Relaxed structures from a DFT study of the reaction MoCl5* → MoCl4* + Cl* on Mo(110) precovered with 8.0 Cl per nm²

They can include metastable forms and reference structures, such as a clean host or a free molecule. Learned potentials proposed many of the starting structures, and made any amorphous part.

A slab (Cl9Mo64), relaxed in rev-vdW-DF2 with the first 32 atoms held:
73
Lattice="10.9074 0 0 -3.6358 10.2836 0 0 0 27.5" pbc="T T F"
Mo 0 0 6
Mo 2.727 0 6
Mo 5.454 0 6
Mo 8.181 0 6
Mo -0.909 2.571 6
Mo 1.818 2.571 6
Mo 4.545 2.571 6
Mo 7.272 2.571 6
Mo -1.818 5.142 6
Mo 0.909 5.142 6
Mo 3.636 5.142 6
Mo 6.363 5.142 6
Mo -2.727 7.713 6
Mo 0 7.713 6
Mo 2.727 7.713 6
Mo 5.454 7.713 6
Mo 0.909 1.285 8.226
Mo 3.636 1.285 8.226
Mo 6.363 1.285 8.226
Mo 9.089 1.285 8.226
Mo 0 3.856 8.226
Mo 2.727 3.856 8.226
Mo 5.454 3.856 8.226
Mo 8.181 3.856 8.226
Mo -0.909 6.427 8.226
Mo 1.818 6.427 8.226
Mo 4.545 6.427 8.226
Mo 7.272 6.427 8.226
Mo -1.818 8.998 8.226
Mo 0.909 8.998 8.226
Mo 3.636 8.998 8.226
Mo 6.363 8.998 8.226
Mo 0.012 0.022 10.402
Mo 2.719 0.005 10.387
Mo 1.801 2.553 10.402
Mo 4.54 2.561 10.445
Mo 3.627 5.132 10.416
Mo -2.719 7.721 10.445
Mo 5.461 7.724 10.416
Mo 7.267 2.574 10.539
Mo 9.991 2.576 10.452
Mo 0.915 5.149 10.47
Mo 6.367 5.139 10.47
Mo 9.085 5.145 10.539
Mo 0.025 7.694 10.523
Mo 2.738 7.705 10.494
Mo 1.844 10.266 10.523
Mo 4.54 10.275 10.47
Mo 0.967 1.245 12.534
Mo 2.709 3.86 12.515
Mo 4.536 6.432 12.53
Mo 6.354 9.015 12.513
Mo 3.598 1.298 12.622
Mo 6.334 1.296 12.644
Mo -0.93 6.45 12.643
Mo -1.842 9.028 12.623
Mo 0.816 9.064 12.567
Mo 9.16 1.224 12.662
Mo 0.083 3.811 12.663
Mo 5.461 3.842 12.72
Mo 8.196 3.845 12.674
Mo 7.285 6.424 12.723
Mo 1.887 6.404 12.839
Mo 3.682 8.94 12.838
Cl 3.425 5.164 14.547
Cl 5.366 7.904 14.546
Cl 7.626 0.474 14.595
Cl 4.854 2.049 14.604
Cl 9.605 2.849 14.56
Cl 6.909 4.753 14.633
Cl 0.276 5.506 14.594
Cl -2.132 7.594 14.604
Cl 1.924 8.28 14.618
